Relaxed crystal structures

Ti3TaN4 (Pm-3m), relaxed in r2SCAN:
{"group": "Pm-3m", "cell": {"a": 4.28}, "sites": [["Ti", "3c", 0, 0.5, 0.5], ["Ta", "1a", 0, 0, 0], ["N", "1b", 0.5, 0.5, 0.5], ["N", "3d", 0.5, 0, 0]]}

ScTi2N3 (Immm), relaxed in r2SCAN:
{"group": "Immm", "cell": {"a": 3.044, "b": 4.321, "c": 9.139}, "sites": [["Sc", "2a", 0, 0, 0], ["Ti", "4i", 0, 0, 0.3344], ["N", "2d", 0.5, 0, 0.5], ["N", "4j", 0.5, 0, 0.1728]]}

ScTi2N3 (C2/m), relaxed in r2SCAN:
{"group": "C2/m", "cell": {"a": 5.275, "b": 9.131, "c": 5.293, "beta": 109.49}, "sites": [["Sc", "4g", 0, 0.1669, 0], ["Ti", "2b", 0, 0.5, 0], ["Ti", "2c", 0, 0, 0.5], ["Ti", "4h", 0, 0.6674, 0.5], ["N", "4i", 0.2589, 0, 0.2609], ["N", "8j", 0.25, 0.3361, 0.2578]]}

MgTi3N4 (Cmmm), relaxed in r2SCAN:
{"group": "Cmmm", "cell": {"a": 6.01, "b": 8.48, "c": 2.995}, "sites": [["Mg", "2a", 0, 0, 0], ["Ti", "2b", 0.5, 0, 0], ["Ti", "4f", 0.25, 0.25, 0.5], ["N", "4h", 0.2583, 0, 0.5], ["N", "4i", 0, 0.2521, 0]]}

ScTi4N5 (Immm), relaxed in r2SCAN:
{"group": "Immm", "cell": {"a": 3.025, "b": 4.285, "c": 15.128}, "sites": [["Sc", "2a", 0, 0, 0], ["Ti", "4i", 0, 0, 0.2028], ["Ti", "4i", 0, 0, 0.3975], ["N", "2d", 0.5, 0, 0.5], ["N", "4j", 0.5, 0, 0.1044], ["N", "4j", 0.5, 0, 0.3001]]}

LaTiN2 (Pmmn), relaxed in r2SCAN:
{"group": "Pmmn", "origin": 2, "cell": {"a": 3.51, "b": 4.098, "c": 7.78}, "sites": [["La", "2a", 0.25, 0.25, 0.1593], ["Ti", "2a", 0.25, 0.25, 0.5815], ["N", "2a", 0.25, 0.25, 0.8352], ["N", "2b", 0.25, 0.75, 0.5575]]}

MgTi4N5 (Immm), relaxed in r2SCAN:
{"group": "Immm", "cell": {"a": 3.002, "b": 4.221, "c": 15.025}, "sites": [["Mg", "2a", 0, 0, 0], ["Ti", "4i", 0, 0, 0.2014], ["Ti", "4i", 0, 0, 0.4006], ["N", "2d", 0.5, 0, 0.5], ["N", "4j", 0.5, 0, 0.1036], ["N", "4j", 0.5, 0, 0.3006]]}

MgTi4N5 (R-3m), relaxed in r2SCAN:
{"group": "R-3m", "cell": {"a": 2.998, "c": 36.932}, "sites": [["Mg", "3a", 0, 0, 0], ["Ti", "6c", 0, 0, 0.1996], ["Ti", "6c", 0, 0, 0.4006], ["N", "6c", 0, 0, 0.2969], ["N", "6c", 0, 0, 0.1006], ["N", "3b", 0, 0, 0.5]]}

MgTi3N4 (C2/m), relaxed in r2SCAN:
{"group": "C2/m", "cell": {"a": 9.972, "b": 2.995, "c": 5.19, "beta": 100.1}, "sites": [["Mg", "2a", 0, 0, 0], ["Ti", "2d", 0, 0.5, 0.5], ["Ti", "4i", 0.2527, 0, 0.7517], ["N", "4i", 0.1267, 0, 0.3789], ["N", "4i", 0.3713, 0, 0.1306]]}
